Relaxed structures from a DFT study of cyclo[CCCHCHCHCH] adsorbed on Si-terminated C54-TiSi2(111)

They can include metastable forms and reference structures, such as a clean host or a free molecule. Learned potentials proposed many of the starting structures, and made any amorphous part.

A slab (C6H4Si48Ti24), relaxed in rev-vdW-DF2 with the first 30 atoms held:
82
Lattice="11.8869 0 0 -3.2621 11.4608 0 0 0 25" pbc="T T F"
Si 0.07 2.651 6
Si 6.014 2.651 6
Si 2.945 6.471 6
Si 8.889 6.471 6
Si -0.123 10.292 6
Si 5.82 10.292 6
Si 3.042 1.896 6.934
Si 8.986 1.896 6.934
Si -0.026 5.716 6.934
Si 5.917 5.716 6.934
Si 2.849 9.536 6.934
Si 8.792 9.536 6.934
Ti 5.072 0.384 7.256
Ti 11.016 0.384 7.256
Ti 2.004 4.204 7.256
Ti 7.947 4.204 7.256
Ti -1.065 8.024 7.256
Ti 4.879 8.024 7.256
Ti -0.968 3.448 8.19
Ti 4.975 3.448 8.19
Ti 1.907 7.269 8.19
Ti 7.85 7.269 8.19
Ti -1.162 11.089 8.19
Ti 4.782 11.089 8.19
Si 1.062 1.936 8.512
Si 7.005 1.936 8.512
Si 3.937 5.757 8.512
Si 9.88 5.757 8.512
Si 0.868 9.577 8.512
Si 6.812 9.577 8.512
Si 3.788 8.857 9.436
Si 3.989 1.21 9.454
Si 9.943 1.204 9.458
Si 0.92 5.027 9.451
Si 6.883 5.031 9.462
Si -2.143 8.843 9.466
Si 2.906 3.455 9.714
Si 8.874 3.453 9.74
Si -0.136 7.275 9.724
Si 2.725 11.101 9.729
Si 8.669 11.087 9.731
Si 5.78 7.269 9.763
Si -0.062 2.701 10.549
Si 5.906 2.689 10.541
Si 8.807 6.512 10.492
Si -0.249 10.348 10.543
Si 5.681 10.307 10.529
Si 2.838 6.566 10.601
Ti 1.982 1.182 11.121
Ti 7.94 1.171 11.123
Ti 4.863 4.991 11.068
Ti 1.788 8.849 11.083
Ti -1.056 5.018 11.161
Ti 7.737 8.789 11.152
Ti 4.922 0.446 11.893
Ti 10.888 0.443 11.893
Ti 1.864 4.233 11.901
Ti 7.804 4.265 11.904
Ti -1.158 8.077 11.894
Ti 4.699 8.108 11.918
Si 3.833 2.729 12.209
Si 9.76 2.744 12.255
Si 0.91 6.606 12.261
Si -2.319 10.369 12.255
Si 3.596 10.394 12.275
Si 6.509 6.442 12.557
Si 8.916 6.52 12.823
Si 0.211 2.595 12.918
Si 6.165 2.591 12.906
Si 0.029 10.24 12.904
Si 5.93 10.314 12.878
Si 3.28 6.061 12.96
C 5.626 7.247 14.071
C 4.203 7.19 14.158
H 7.417 8.058 15
C 6.327 7.985 15.059
H 2.437 7.913 15.202
C 3.53 7.911 15.179
C 4.247 8.59 16.148
C 5.654 8.613 16.096
H 3.721 9.123 16.942
H 6.218 9.156 16.857

A slab (C6H4Si48Ti24), relaxed in rev-vdW-DF2 with the first 30 atoms held:
82
Lattice="11.8869 0 0 -3.2621 11.4608 0 0 0 25" pbc="T T F"
Si 0.07 2.651 6
Si 6.014 2.651 6
Si 2.945 6.471 6
Si 8.889 6.471 6
Si -0.123 10.292 6
Si 5.82 10.292 6
Si 3.042 1.896 6.934
Si 8.986 1.896 6.934
Si -0.026 5.716 6.934
Si 5.917 5.716 6.934
Si 2.849 9.536 6.934
Si 8.792 9.536 6.934
Ti 5.072 0.384 7.256
Ti 11.016 0.384 7.256
Ti 2.004 4.204 7.256
Ti 7.947 4.204 7.256
Ti -1.065 8.024 7.256
Ti 4.879 8.024 7.256
Ti -0.968 3.448 8.19
Ti 4.975 3.448 8.19
Ti 1.907 7.269 8.19
Ti 7.85 7.269 8.19
Ti -1.162 11.089 8.19
Ti 4.782 11.089 8.19
Si 1.062 1.936 8.512
Si 7.005 1.936 8.512
Si 3.937 5.757 8.512
Si 9.88 5.757 8.512
Si 0.868 9.577 8.512
Si 6.812 9.577 8.512
Si -2.141 8.869 9.449
Si 3.817 8.854 9.449
Si 3.991 1.202 9.452
Si 9.939 1.211 9.456
Si 0.933 5.036 9.465
Si 6.87 5.024 9.46
Si 8.859 3.446 9.729
Si 2.921 3.451 9.723
Si 5.809 7.277 9.732
Si 2.721 11.092 9.744
Si 8.668 11.097 9.714
Si -0.17 7.285 9.757
Si -0.053 2.708 10.533
Si 5.888 2.683 10.54
Si 2.874 6.524 10.501
Si 8.783 6.537 10.527
Si 5.71 10.339 10.538
Si -0.251 10.341 10.618
Ti 1.976 1.197 11.065
Ti 7.941 1.177 11.135
Ti -1.073 5.003 11.115
Ti 4.866 4.986 11.126
Ti 1.828 8.805 11.104
Ti 7.76 8.833 11.138
Ti 4.885 0.388 11.934
Ti 10.911 0.434 11.894
Ti 7.793 4.244 11.9
Ti 1.874 4.282 11.892
Ti 4.751 8.107 11.877
Ti -1.251 8.075 11.976
Si 3.801 2.721 12.237
Si 9.771 2.741 12.243
Si -2.171 10.439 12.233
Si 6.656 6.557 12.261
Si 3.61 10.383 12.282
Si 0.73 6.57 12.433
Si 0.223 2.623 12.89
Si 6.127 2.567 12.901
Si 3.101 6.43 12.85
Si 8.961 6.38 12.887
Si 5.954 10.27 12.895
Si 0.2 10.002 13.075
C -0.043 7.236 14.059
C -0.255 8.62 14.308
H -0.327 5.223 14.829
C -0.474 6.289 15.027
C -0.94 9.002 15.493
H -1.155 10.06 15.67
C -1.062 6.696 16.211
C -1.307 8.063 16.439
H -1.356 5.956 16.957
H -1.792 8.383 17.363

A slab (C6H4Si48Ti24), relaxed in rev-vdW-DF2 with the first 30 atoms held:
82
Lattice="11.8869 0 0 -3.2621 11.4608 0 0 0 25" pbc="T T F"
Si 0.07 2.651 6
Si 6.014 2.651 6
Si 2.945 6.471 6
Si 8.889 6.471 6
Si -0.123 10.292 6
Si 5.82 10.292 6
Si 3.042 1.896 6.934
Si 8.986 1.896 6.934
Si -0.026 5.716 6.934
Si 5.917 5.716 6.934
Si 2.849 9.536 6.934
Si 8.792 9.536 6.934
Ti 5.072 0.384 7.256
Ti 11.016 0.384 7.256
Ti 2.004 4.204 7.256
Ti 7.947 4.204 7.256
Ti -1.065 8.024 7.256
Ti 4.879 8.024 7.256
Ti -0.968 3.448 8.19
Ti 4.975 3.448 8.19
Ti 1.907 7.269 8.19
Ti 7.85 7.269 8.19
Ti -1.162 11.089 8.19
Ti 4.782 11.089 8.19
Si 1.062 1.936 8.512
Si 7.005 1.936 8.512
Si 3.937 5.757 8.512
Si 9.88 5.757 8.512
Si 0.868 9.577 8.512
Si 6.812 9.577 8.512
Si -2.141 8.869 9.45
Si 3.816 8.854 9.449
Si 3.991 1.202 9.453
Si 9.939 1.211 9.456
Si 0.933 5.036 9.465
Si 6.87 5.024 9.46
Si 8.859 3.446 9.729
Si 2.921 3.451 9.723
Si 5.809 7.277 9.732
Si 2.721 11.093 9.745
Si 8.668 11.097 9.715
Si -0.169 7.285 9.758
Si -0.053 2.708 10.533
Si 5.888 2.683 10.541
Si 2.875 6.525 10.501
Si 8.783 6.537 10.527
Si 5.71 10.339 10.538
Si -0.251 10.342 10.619
Ti 1.976 1.197 11.065
Ti 7.941 1.177 11.135
Ti -1.073 5.003 11.115
Ti 4.866 4.986 11.126
Ti 1.829 8.805 11.105
Ti 7.761 8.833 11.139
Ti 4.885 0.387 11.935
Ti 10.912 0.434 11.894
Ti 7.794 4.244 11.9
Ti 1.875 4.282 11.892
Ti 4.751 8.107 11.877
Ti -1.251 8.074 11.976
Si 3.802 2.721 12.236
Si 9.773 2.741 12.243
Si -2.171 10.439 12.234
Si 6.656 6.557 12.261
Si 3.611 10.383 12.281
Si 0.73 6.57 12.433
Si 0.225 2.622 12.89
Si 6.128 2.566 12.901
Si 3.101 6.43 12.85
Si 8.961 6.38 12.887
Si 5.955 10.27 12.895
Si 0.199 10.001 13.077
C -0.044 7.235 14.059
C -0.258 8.618 14.308
H -0.325 5.221 14.828
C -0.474 6.287 15.027
C -0.944 9 15.493
H -1.16 10.057 15.671
C -1.063 6.693 16.21
C -1.311 8.06 16.439
H -1.356 5.952 16.956
H -1.797 8.379 17.363
